Relaxed structures: P213 ZrOS(100) on P63/mmc MoSe2(0001)

3 cells of ZrOS(100) on 10 of MoSe2(0001), with [010] along [1-100]; the film is strained by +0.4% and −3.4% in the plane and +1.7% along its normal. The learned potential PET-MAD placed the film on the substrate, for up to three pairs of terminations. DFT then relaxed up to 6 Å on each side of the interface, with the rest of the substrate held and the rest of the film rigid, and the same atoms of each slab alone.

The interface (40 Mo, 42 O, 42 S, 80 Se and 42 Zr atoms), relaxed in r2SCAN+rVV10:
246
Lattice="0 5.733 0 -16.5498 0 0 0 0 60.48" pbc="T T F"
Se -14.89 0.955 7.92
Se -11.58 0.955 7.92
Se -8.27 0.955 7.92
Se -4.96 0.955 7.92
Se -1.65 0.955 7.92
Se -16.545 3.822 7.92
Se -13.235 3.822 7.92
Se -9.925 3.822 7.92
Se -6.615 3.822 7.92
Se -3.305 3.822 7.92
Mo -16.547 1.91 9.574
Mo -13.237 1.91 9.574
Mo -9.927 1.91 9.574
Mo -6.617 1.91 9.574
Mo -3.307 1.91 9.574
Mo -14.892 4.777 9.574
Mo -11.582 4.777 9.574
Mo -8.272 4.777 9.574
Mo -4.962 4.777 9.574
Mo -1.652 4.777 9.574
Se -14.892 0.954 11.223
Se -11.582 0.954 11.223
Se -8.273 0.954 11.223
Se -4.963 0.954 11.223
Se -1.653 0.954 11.223
Se -16.547 3.821 11.223
Se -13.237 3.821 11.223
Se -9.928 3.821 11.223
Se -6.617 3.821 11.223
Se -3.308 3.821 11.223
Se -13.24 1.911 14.508
Se -9.93 1.911 14.508
Se -6.62 1.911 14.508
Se -3.31 1.911 14.508
Se 0 1.911 14.508
Se -14.895 4.777 14.508
Se -11.585 4.777 14.508
Se -8.275 4.777 14.508
Se -4.965 4.777 14.508
Se -1.655 4.777 14.508
Mo -14.895 0.956 16.167
Mo -11.585 0.956 16.167
Mo -8.275 0.956 16.167
Mo -4.965 0.956 16.167
Mo -1.655 0.956 16.167
Mo -13.24 3.822 16.167
Mo -9.93 3.822 16.167
Mo -6.62 3.822 16.167
Mo -3.31 3.822 16.167
Mo 0 3.822 16.167
Se -13.24 1.911 17.827
Se -9.93 1.911 17.827
Se -6.62 1.911 17.827
Se -3.31 1.911 17.827
Se 0 1.911 17.827
Se -14.895 4.777 17.827
Se -11.585 4.777 17.827
Se -8.275 4.777 17.827
Se -4.965 4.777 17.827
Se -1.655 4.777 17.827
Se -14.895 0.956 21.071
Se -11.585 0.956 21.071
Se -8.275 0.956 21.071
Se -4.965 0.956 21.071
Se -1.655 0.956 21.071
Se -13.24 3.822 21.071
Se -9.93 3.822 21.071
Se -6.62 3.822 21.071
Se -3.31 3.822 21.071
Se 0 3.822 21.071
Mo -13.24 1.911 22.73
Mo -9.93 1.911 22.73
Mo -6.62 1.911 22.73
Mo -3.31 1.911 22.73
Mo 0 1.911 22.73
Mo -14.895 4.777 22.73
Mo -11.585 4.777 22.73
Mo -8.275 4.777 22.73
Mo -4.965 4.777 22.73
Mo -1.655 4.777 22.73
Se -14.895 0.956 24.389
Se -11.585 0.956 24.389
Se -8.275 0.956 24.389
Se -4.965 0.956 24.389
Se -1.655 0.956 24.389
Se -13.24 3.822 24.389
Se -9.93 3.822 24.389
Se -6.62 3.822 24.389
Se -3.31 3.822 24.389
Se 0 3.822 24.389
Se -13.241 1.805 27.695
Se -9.939 1.804 27.713
Se -6.622 1.792 27.667
Se -3.298 1.807 27.72
Se -0.01 1.806 27.699
Se -14.903 4.659 27.688
Se -11.589 4.681 27.687
Se -8.278 4.66 27.681
Se -4.962 4.657 27.681
Se -1.651 4.683 27.701
Mo -14.905 0.836 29.331
Mo -8.256 0.832 29.335
Mo -4.99 0.826 29.33
Mo -6.62 3.695 29.34
Mo -11.6 0.831 29.361
Mo -1.633 0.837 29.376
Mo -13.237 3.728 29.351
Mo -9.938 3.739 29.352
Mo -3.306 3.745 29.361
Mo -0.006 3.715 29.363
Se -16.517 1.804 31.037
Se -13.269 1.811 30.977
Se -9.918 1.804 30.991
Se -6.615 1.784 30.995
Se -3.34 1.806 30.974
Se -14.897 4.66 31.021
Se -11.595 4.675 31.036
Se -8.26 4.659 31.003
Se -4.986 4.664 31.024
Se -1.646 4.675 31.034
Zr -14.614 1.779 33.677
O -2.532 0.11 33.813
O -13.578 0.196 33.772
O -8.108 0.211 33.805
Zr -3.513 1.732 33.822
Zr -9.152 1.794 33.768
S -12.494 3.131 33.903
S -1.444 3.112 33.911
S -7.039 3.165 33.924
S -16.233 0.401 34.923
S -5.245 0.4 34.934
S -10.771 0.408 34.97
O -15.218 3.232 35
O -4.236 3.242 35.02
O -9.758 3.265 35.052
Zr -2.916 4.73 35.435
Zr -13.934 4.783 35.394
Zr -8.442 4.788 35.426
Zr -5.717 2.626 36.336
Zr -0.149 2.612 36.325
Zr -11.232 2.631 36.362
O -1.414 4.196 36.75
S -13.507 1.302 36.839
S -7.991 1.309 36.839
S -2.464 1.298 36.799
O -12.477 4.218 36.754
O -6.958 4.216 36.763
S -15.27 4.157 37.837
S -4.241 4.157 37.844
O -16.316 1.344 37.93
O -10.797 1.352 37.941
O -5.274 1.35 37.925
S -9.764 4.166 37.859
Zr -0.994 5.472 38.346
Zr -12.032 5.484 38.353
Zr -6.513 5.486 38.352
Zr -14.786 1.887 39.222
Zr -9.269 1.887 39.222
Zr -3.752 1.887 39.222
O -13.533 0.306 39.675
O -8.017 0.306 39.675
O -2.5 0.306 39.675
S -12.525 3.228 39.759
S -7.008 3.228 39.759
S -1.492 3.228 39.759
S -16.248 0.363 40.72
S -10.732 0.363 40.72
S -5.215 0.363 40.72
O -15.24 3.17 40.806
O -9.724 3.17 40.806
O -4.207 3.17 40.806
Zr -13.99 4.753 41.258
Zr -8.473 4.753 41.258
Zr -2.957 4.753 41.258
Zr -11.232 2.633 42.124
Zr -5.716 2.633 42.124
Zr -0.199 2.633 42.124
O -12.484 4.213 42.578
O -6.968 4.213 42.578
O -1.451 4.213 42.578
S -13.493 1.29 42.66
S -7.977 1.29 42.66
S -2.46 1.29 42.66
S -15.287 4.159 43.624
S -9.77 4.159 43.624
S -4.254 4.159 43.624
O -16.294 1.349 43.707
O -10.777 1.349 43.707
O -5.261 1.349 43.707
Zr -12.03 5.501 44.159
Zr -6.513 5.501 44.159
Zr -0.997 5.501 44.159
Zr -14.786 1.887 45.026
Zr -9.269 1.887 45.026
Zr -3.752 1.887 45.026
O -13.533 0.306 45.479
O -8.017 0.306 45.479
O -2.5 0.306 45.479
S -12.525 3.228 45.563
S -7.008 3.228 45.563
S -1.492 3.228 45.563
S -16.248 0.363 46.525
S -10.732 0.363 46.525
S -5.215 0.363 46.525
O -15.24 3.17 46.61
O -9.724 3.17 46.61
O -4.207 3.17 46.61
Zr -13.99 4.753 47.062
Zr -8.473 4.753 47.062
Zr -2.957 4.753 47.062
Zr -11.237 2.608 47.922
Zr -5.72 2.608 47.922
Zr -0.204 2.608 47.922
S -13.506 1.287 48.434
S -7.989 1.287 48.434
S -2.473 1.287 48.434
O -12.464 4.212 48.353
O -6.947 4.212 48.353
O -1.431 4.212 48.353
O -16.316 1.335 49.519
O -10.799 1.335 49.519
O -5.283 1.335 49.519
S -15.273 4.166 49.475
S -9.756 4.166 49.475
S -4.239 4.166 49.475
Zr -12.043 5.486 49.938
Zr -6.526 5.486 49.938
Zr -1.009 5.486 49.938
Zr -14.851 1.896 50.858
Zr -9.335 1.896 50.858
Zr -3.818 1.896 50.858
O -13.531 0.389 51.25
O -8.015 0.389 51.25
O -2.498 0.389 51.25
S -12.531 3.265 51.308
S -7.015 3.265 51.308
S -1.498 3.265 51.308
S -16.294 0.239 52.402
S -10.777 0.239 52.402
S -5.261 0.239 52.402
O -15.159 3.005 52.51
O -9.642 3.005 52.51
O -4.126 3.005 52.51
Zr -14.202 4.635 52.465
Zr -8.685 4.635 52.465
Zr -3.169 4.635 52.465

The strained slab of P213 ZrOS(100) alone (42 O, 42 S and 42 Zr atoms), relaxed in r2SCAN+rVV10:
126
Lattice="0 5.733 0 -16.5498 0 0 0 0 32" pbc="T T F"
O -13.587 0.086 6.643
O -8.069 0.083 6.646
O -2.55 0.08 6.646
Zr -14.55 1.707 6.701
Zr -9.031 1.704 6.706
Zr -3.509 1.702 6.709
S -12.491 3.078 6.756
S -6.973 3.077 6.758
S -1.453 3.076 6.757
S -5.218 0.349 7.833
S -16.249 0.35 7.835
S -10.736 0.35 7.835
O -15.25 3.202 7.909
O -9.737 3.202 7.909
O -4.219 3.201 7.908
Zr -13.932 4.702 8.274
Zr -8.418 4.699 8.277
Zr -2.9 4.698 8.277
Zr -11.221 2.575 9.203
Zr -5.704 2.575 9.201
Zr -0.185 2.575 9.202
O -12.466 4.161 9.625
O -6.949 4.16 9.626
O -1.431 4.16 9.626
S -13.511 1.26 9.658
S -7.995 1.26 9.656
S -2.478 1.26 9.654
S -15.275 4.115 10.717
S -9.759 4.115 10.717
S -4.242 4.114 10.716
O -16.323 1.309 10.802
O -10.805 1.309 10.801
O -5.289 1.309 10.801
Zr -12.028 5.434 11.21
Zr -6.511 5.434 11.21
Zr -0.994 5.433 11.211
Zr -14.788 1.846 12.081
Zr -9.271 1.846 12.081
Zr -3.755 1.846 12.081
O -13.536 0.266 12.534
O -8.019 0.266 12.534
O -2.502 0.266 12.534
S -12.527 3.188 12.618
S -7.011 3.188 12.618
S -1.494 3.188 12.618
S -16.251 0.323 13.579
S -10.734 0.323 13.579
S -5.218 0.323 13.579
O -15.243 3.129 13.665
O -9.726 3.129 13.665
O -4.21 3.129 13.665
Zr -13.992 4.712 14.117
Zr -8.476 4.712 14.117
Zr -2.959 4.712 14.117
Zr -11.235 2.592 14.983
Zr -5.718 2.592 14.983
Zr -0.202 2.592 14.983
O -12.487 4.173 15.437
O -6.97 4.173 15.437
O -1.454 4.173 15.437
S -13.496 1.25 15.518
S -7.979 1.25 15.518
S -2.463 1.25 15.518
S -15.289 4.118 16.483
S -9.773 4.118 16.483
S -4.256 4.118 16.483
O -16.296 1.308 16.566
O -10.78 1.308 16.566
O -5.263 1.308 16.566
Zr -12.032 5.46 17.018
Zr -6.516 5.46 17.018
Zr -0.999 5.46 17.018
Zr -14.788 1.846 17.885
Zr -9.271 1.846 17.885
Zr -3.755 1.846 17.885
O -13.536 0.266 18.338
O -8.019 0.266 18.338
O -2.502 0.266 18.338
S -12.527 3.188 18.422
S -7.011 3.188 18.422
S -1.494 3.188 18.422
S -16.251 0.323 19.384
S -10.734 0.323 19.384
S -5.218 0.323 19.384
O -15.243 3.129 19.469
O -9.726 3.129 19.469
O -4.21 3.129 19.469
Zr -13.992 4.712 19.921
Zr -8.476 4.712 19.921
Zr -2.959 4.712 19.921
Zr -11.239 2.567 20.782
Zr -5.723 2.567 20.782
Zr -0.206 2.567 20.782
O -12.466 4.171 21.212
O -6.95 4.171 21.212
O -1.433 4.171 21.212
S -13.508 1.246 21.293
S -7.992 1.246 21.293
S -2.475 1.246 21.293
S -15.275 4.125 22.334
S -9.758 4.125 22.334
S -4.242 4.125 22.334
O -16.318 1.294 22.378
O -10.802 1.294 22.378
O -5.285 1.294 22.378
Zr -12.045 5.445 22.797
Zr -6.529 5.445 22.797
Zr -1.012 5.445 22.797
Zr -14.854 1.856 23.718
Zr -9.337 1.856 23.718
Zr -3.821 1.856 23.718
O -13.534 0.349 24.109
O -8.017 0.349 24.109
O -2.501 0.349 24.109
S -12.534 3.224 24.167
S -7.017 3.224 24.167
S -1.5 3.224 24.167
S -16.296 0.198 25.261
S -10.78 0.198 25.261
S -5.263 0.198 25.261
Zr -14.204 4.594 25.324
Zr -8.688 4.594 25.324
Zr -3.171 4.594 25.324
O -15.161 2.964 25.369
O -9.645 2.964 25.369
O -4.128 2.964 25.369

The interface (40 Mo, 42 O, 42 S, 80 Se and 42 Zr atoms), relaxed in r2SCAN+rVV10:
246
Lattice="0 5.733 0 -16.5498 0 0 0 0 60.48" pbc="T T F"
Se -14.89 0.955 7.68
Se -11.58 0.955 7.68
Se -8.27 0.955 7.68
Se -4.96 0.955 7.68
Se -1.65 0.955 7.68
Se -16.545 3.822 7.68
Se -13.235 3.822 7.68
Se -9.925 3.822 7.68
Se -6.615 3.822 7.68
Se -3.305 3.822 7.68
Mo -16.547 1.91 9.335
Mo -13.237 1.91 9.335
Mo -9.927 1.91 9.335
Mo -6.617 1.91 9.335
Mo -3.307 1.91 9.335
Mo -14.892 4.777 9.335
Mo -11.582 4.777 9.335
Mo -8.272 4.777 9.335
Mo -4.962 4.777 9.335
Mo -1.652 4.777 9.335
Se -14.892 0.954 10.984
Se -11.582 0.954 10.984
Se -8.273 0.954 10.984
Se -4.963 0.954 10.984
Se -1.653 0.954 10.984
Se -16.547 3.821 10.984
Se -13.237 3.821 10.984
Se -9.928 3.821 10.984
Se -6.617 3.821 10.984
Se -3.308 3.821 10.984
Se -13.24 1.911 14.269
Se -9.93 1.911 14.269
Se -6.62 1.911 14.269
Se -3.31 1.911 14.269
Se 0 1.911 14.269
Se -14.895 4.777 14.269
Se -11.585 4.777 14.269
Se -8.275 4.777 14.269
Se -4.965 4.777 14.269
Se -1.655 4.777 14.269
Mo -14.895 0.956 15.928
Mo -11.585 0.956 15.928
Mo -8.275 0.956 15.928
Mo -4.965 0.956 15.928
Mo -1.655 0.956 15.928
Mo -13.24 3.822 15.928
Mo -9.93 3.822 15.928
Mo -6.62 3.822 15.928
Mo -3.31 3.822 15.928
Mo 0 3.822 15.928
Se -13.24 1.911 17.587
Se -9.93 1.911 17.587
Se -6.62 1.911 17.587
Se -3.31 1.911 17.587
Se 0 1.911 17.587
Se -14.895 4.777 17.587
Se -11.585 4.777 17.587
Se -8.275 4.777 17.587
Se -4.965 4.777 17.587
Se -1.655 4.777 17.587
Se -14.895 0.956 20.832
Se -11.585 0.956 20.832
Se -8.275 0.956 20.832
Se -4.965 0.956 20.832
Se -1.655 0.956 20.832
Se -13.24 3.822 20.832
Se -9.93 3.822 20.832
Se -6.62 3.822 20.832
Se -3.31 3.822 20.832
Se 0 3.822 20.832
Mo -13.24 1.911 22.491
Mo -9.93 1.911 22.491
Mo -6.62 1.911 22.491
Mo -3.31 1.911 22.491
Mo 0 1.911 22.491
Mo -14.895 4.777 22.491
Mo -11.585 4.777 22.491
Mo -8.275 4.777 22.491
Mo -4.965 4.777 22.491
Mo -1.655 4.777 22.491
Se -14.895 0.956 24.15
Se -11.585 0.956 24.15
Se -8.275 0.956 24.15
Se -4.965 0.956 24.15
Se -1.655 0.956 24.15
Se -13.24 3.822 24.15
Se -9.93 3.822 24.15
Se -6.62 3.822 24.15
Se -3.31 3.822 24.15
Se 0 3.822 24.15
Se -13.256 1.872 27.404
Se -9.94 1.858 27.383
Se -6.625 1.868 27.414
Se -3.333 1.87 27.401
Se -0.003 1.862 27.386
Se -14.903 4.735 27.398
Se -11.6 4.722 27.392
Se -8.28 4.719 27.394
Se -4.981 4.741 27.415
Se -1.669 4.715 27.386
Mo -11.598 0.9 29.037
Mo -8.289 0.896 29.043
Mo -1.66 0.895 29.024
Mo -14.907 0.911 29.057
Mo -4.978 0.915 29.076
Mo -13.251 3.782 29.063
Mo -9.941 3.768 29.05
Mo -6.635 3.776 29.071
Mo -3.319 3.782 29.065
Mo -0.011 3.77 29.05
Se -9.948 1.841 30.669
Se -0.033 1.847 30.697
Se -13.235 1.865 30.731
Se -6.662 1.858 30.75
Se -3.28 1.863 30.692
Se -14.913 4.738 30.694
Se -11.59 4.737 30.715
Se -8.295 4.726 30.712
Se -4.978 4.743 30.716
Se -1.655 4.731 30.719
O -14.508 0.398 33.503
O -8.958 0.429 33.506
O -3.459 0.365 33.533
S -4.464 3.221 33.514
S -15.449 3.259 33.475
S -9.9 3.281 33.487
Zr -13.447 1.89 34.039
Zr -7.892 1.9 34.078
Zr -2.434 1.873 34.095
Zr -15.806 5.376 34.836
Zr -10.277 5.391 34.828
Zr -4.778 5.359 34.856
O -11.655 1.236 35.014
O -0.633 1.223 35.035
O -6.141 1.21 35.07
S -12.645 4.133 35.289
S -7.131 4.134 35.321
S -1.615 4.123 35.305
S -14.41 1.23 36.346
S -8.896 1.239 36.355
S -3.38 1.226 36.371
O -15.43 4.138 36.453
O -4.395 4.138 36.472
O -9.921 4.153 36.455
Zr -11.178 2.524 36.682
Zr -5.654 2.513 36.711
Zr -0.135 2.514 36.695
Zr -13.867 4.627 37.711
Zr -8.358 4.626 37.715
Zr -2.827 4.622 37.721
O -1.574 3.05 38.102
O -12.613 3.054 38.094
O -7.096 3.055 38.106
S -11.625 0.283 38.184
S -6.108 0.276 38.194
S -0.588 0.277 38.188
S -15.34 3.123 39.176
S -9.823 3.123 39.176
S -4.307 3.123 39.176
O -14.332 0.196 39.262
O -8.815 0.196 39.262
O -3.299 0.196 39.262
Zr -13.081 1.779 39.714
Zr -7.565 1.779 39.714
Zr -2.048 1.779 39.714
Zr -15.84 5.392 40.58
Zr -10.324 5.392 40.58
Zr -4.807 5.392 40.58
O -11.576 1.24 41.034
O -6.059 1.24 41.034
O -0.543 1.24 41.034
S -12.585 4.05 41.116
S -7.068 4.05 41.116
S -1.552 4.05 41.116
S -14.378 1.185 42.08
S -8.862 1.185 42.08
S -3.345 1.185 42.08
O -15.385 4.108 42.163
O -9.869 4.108 42.163
O -4.352 4.108 42.163
Zr -11.121 2.527 42.616
Zr -5.605 2.527 42.616
Zr -0.088 2.527 42.616
Zr -13.877 4.646 43.482
Zr -8.36 4.646 43.482
Zr -2.844 4.646 43.482
O -12.625 3.066 43.935
O -7.108 3.066 43.935
O -1.591 3.066 43.935
S -11.617 0.255 44.019
S -6.1 0.255 44.019
S -0.583 0.255 44.019
S -15.34 3.123 44.981
S -9.823 3.123 44.981
S -4.307 3.123 44.981
O -14.332 0.196 45.066
O -8.815 0.196 45.066
O -3.299 0.196 45.066
Zr -13.081 1.779 45.518
Zr -7.565 1.779 45.518
Zr -2.048 1.779 45.518
Zr -15.84 5.392 46.384
Zr -10.324 5.392 46.384
Zr -4.807 5.392 46.384
O -11.576 1.24 46.838
O -6.059 1.24 46.838
O -0.543 1.24 46.838
S -12.585 4.05 46.92
S -7.068 4.05 46.92
S -1.552 4.05 46.92
S -14.385 1.162 47.908
S -8.868 1.162 47.908
S -3.352 1.162 47.908
O -15.364 4.12 47.989
O -9.847 4.12 47.989
O -4.331 4.12 47.989
Zr -11.108 2.554 48.374
Zr -5.591 2.554 48.374
Zr -0.075 2.554 48.374
Zr -13.924 4.654 49.398
Zr -8.408 4.654 49.398
Zr -2.891 4.654 49.398
S -11.656 0.209 49.721
S -6.14 0.209 49.721
S -0.623 0.209 49.721
O -12.651 3.034 49.665
O -7.134 3.034 49.665
O -1.618 3.034 49.665
S -15.375 3.009 50.769
S -9.859 3.009 50.769
S -4.342 3.009 50.769
O -14.386 0.198 51.064
O -8.869 0.198 51.064
O -3.352 0.198 51.064
Zr -13.006 1.815 51.311
Zr -7.49 1.815 51.311
Zr -1.973 1.815 51.311
Zr -16.214 5.235 51.928
Zr -10.698 5.235 51.928
Zr -5.181 5.235 51.928
O -11.668 1.002 52.579
O -6.151 1.002 52.579
O -0.634 1.002 52.579
S -12.65 3.852 52.778
S -7.133 3.852 52.778
S -1.617 3.852 52.778

The strained slab of P213 ZrOS(100) alone (42 O, 42 S and 42 Zr atoms), relaxed in r2SCAN+rVV10:
126
Lattice="0 5.733 0 -16.5498 0 0 0 0 33.6" pbc="T T F"
S -15.432 3.24 7.131
S -9.915 3.241 7.131
S -4.398 3.24 7.131
O -14.453 0.376 7.269
O -8.936 0.376 7.269
O -3.42 0.376 7.269
Zr -13.462 1.875 7.884
Zr -7.945 1.875 7.884
Zr -2.428 1.875 7.884
Zr -15.782 5.312 8.549
Zr -10.265 5.313 8.549
Zr -4.749 5.313 8.549
O -11.647 1.189 8.791
O -6.13 1.189 8.791
O -0.614 1.189 8.791
S -12.64 4.108 9.075
S -7.124 4.108 9.075
S -1.607 4.108 9.075
S -14.424 1.187 10.123
S -8.908 1.187 10.123
S -3.391 1.187 10.123
O -15.428 4.094 10.191
O -9.911 4.095 10.191
O -4.394 4.095 10.191
Zr -11.178 2.473 10.451
Zr -5.662 2.473 10.451
Zr -0.145 2.473 10.451
Zr -13.878 4.58 11.468
Zr -8.361 4.58 11.468
Zr -2.844 4.58 11.468
S -11.635 0.234 11.944
S -6.118 0.234 11.944
S -0.602 0.234 11.944
O -12.622 3.009 11.855
O -7.105 3.009 11.855
O -1.589 3.009 11.855
S -15.354 3.079 12.928
S -9.837 3.079 12.928
S -4.32 3.079 12.928
O -14.346 0.152 13.014
O -8.829 0.152 13.014
O -3.312 0.152 13.014
Zr -13.095 1.735 13.465
Zr -7.578 1.735 13.465
Zr -2.062 1.735 13.465
Zr -15.854 5.348 14.331
Zr -10.338 5.348 14.331
Zr -4.821 5.348 14.331
O -11.59 1.196 14.786
O -6.073 1.196 14.786
O -0.556 1.196 14.786
S -12.599 4.006 14.867
S -7.082 4.006 14.867
S -1.565 4.006 14.867
S -14.392 1.141 15.831
S -8.876 1.141 15.831
S -3.359 1.141 15.831
O -15.399 4.064 15.915
O -9.883 4.064 15.915
O -4.366 4.064 15.915
Zr -11.135 2.483 16.367
Zr -5.618 2.483 16.367
Zr -0.102 2.483 16.367
Zr -13.891 4.602 17.234
Zr -8.374 4.602 17.234
Zr -2.858 4.602 17.234
O -12.639 3.022 17.687
O -7.122 3.022 17.687
O -1.605 3.022 17.687
S -11.63 0.211 17.771
S -6.114 0.211 17.771
S -0.597 0.211 17.771
S -15.354 3.079 18.732
S -9.837 3.079 18.732
S -4.32 3.079 18.732
O -14.346 0.152 18.818
O -8.829 0.152 18.818
O -3.312 0.152 18.818
Zr -13.095 1.735 19.27
Zr -7.578 1.735 19.27
Zr -2.062 1.735 19.27
Zr -15.854 5.348 20.136
Zr -10.338 5.348 20.136
Zr -4.821 5.348 20.136
O -11.59 1.196 20.59
O -6.073 1.196 20.59
O -0.556 1.196 20.59
S -12.599 4.006 20.672
S -7.082 4.006 20.672
S -1.565 4.006 20.672
S -14.399 1.118 21.659
S -8.882 1.118 21.659
S -3.365 1.118 21.659
O -15.378 4.077 21.741
O -9.861 4.077 21.741
O -4.345 4.077 21.741
Zr -11.122 2.51 22.126
Zr -5.605 2.51 22.126
Zr -0.089 2.51 22.126
Zr -13.938 4.61 23.149
Zr -8.421 4.61 23.149
Zr -2.905 4.61 23.149
O -12.665 2.991 23.416
O -7.148 2.991 23.416
O -1.631 2.991 23.416
S -11.67 0.166 23.473
S -6.154 0.166 23.473
S -0.637 0.166 23.473
S -15.389 2.966 24.52
S -9.873 2.966 24.52
S -4.356 2.966 24.52
O -14.399 0.154 24.816
O -8.883 0.154 24.816
O -3.366 0.154 24.816
Zr -13.02 1.771 25.063
Zr -7.503 1.771 25.063
Zr -1.987 1.771 25.063
Zr -16.228 5.191 25.68
Zr -10.712 5.191 25.68
Zr -5.195 5.191 25.68
O -11.681 0.959 26.331
O -6.165 0.959 26.331
O -0.648 0.959 26.331
S -12.664 3.808 26.53
S -7.147 3.808 26.53
S -1.631 3.808 26.53
